Relaxed crystal structures

Ba5Sc6O14 (Cmc21), relaxed in r2SCAN:
{"group": "Cmc2_1", "cell": {"a": 12.933, "b": 12.187, "c": 11.664}, "sites": [["Ba", "4a", 0, 0.0198, 0], ["Ba", "8b", 0.1402, 0.3266, 0.0441], ["Ba", "8b", 0.1563, 0.3769, 0.4769], ["Sc", "4a", 0, 0.2021, 0.2934], ["Sc", "4a", 0, 0.487, 0.7674], ["Sc", "8b", 0.1412, 0.1496, 0.7326], ["Sc", "8b", 0.242, 0.0985, 0.2647], ["O", "4a", 0, 0.1326, 0.6734], ["O", "4a", 0, 0.1955, 0.1278], ["O", "4a", 0, 0.3609, 0.3285], ["O", "4a", 0, 0.4976, 0.6005], ["O", "8b", 0.1274, 0.1455, 0.3682], ["O", "8b", 0.1287, 0.4363, 0.8491], ["O", "8b", 0.1566, 0.1467, 0.8989], ["O", "8b", 0.218, 0.2775, 0.6644], ["O", "8b", 0.2214, 0.0269, 0.6597]]}

Ba5Sc6O14 (Cmc21), relaxed in PBE0:
{"group": "Cmc2_1", "cell": {"a": 12.937, "b": 12.211, "c": 11.665}, "sites": [["Ba", "4a", 0, 0.0227, 0], ["Ba", "8b", 0.1404, 0.3263, 0.0451], ["Ba", "8b", 0.1569, 0.3783, 0.4782], ["Sc", "4a", 0, 0.202, 0.2939], ["Sc", "4a", 0, 0.4889, 0.77], ["Sc", "8b", 0.1413, 0.1479, 0.7335], ["Sc", "8b", 0.2437, 0.0994, 0.2651], ["O", "4a", 0, 0.1267, 0.677], ["O", "4a", 0, 0.1976, 0.1281], ["O", "4a", 0, 0.3599, 0.3329], ["O", "4a", 0, 0.4993, 0.6039], ["O", "8b", 0.1272, 0.1438, 0.3658], ["O", "8b", 0.1283, 0.4365, 0.8507], ["O", "8b", 0.1572, 0.1479, 0.8995], ["O", "8b", 0.216, 0.2767, 0.6648], ["O", "8b", 0.2234, 0.0266, 0.6621]]}
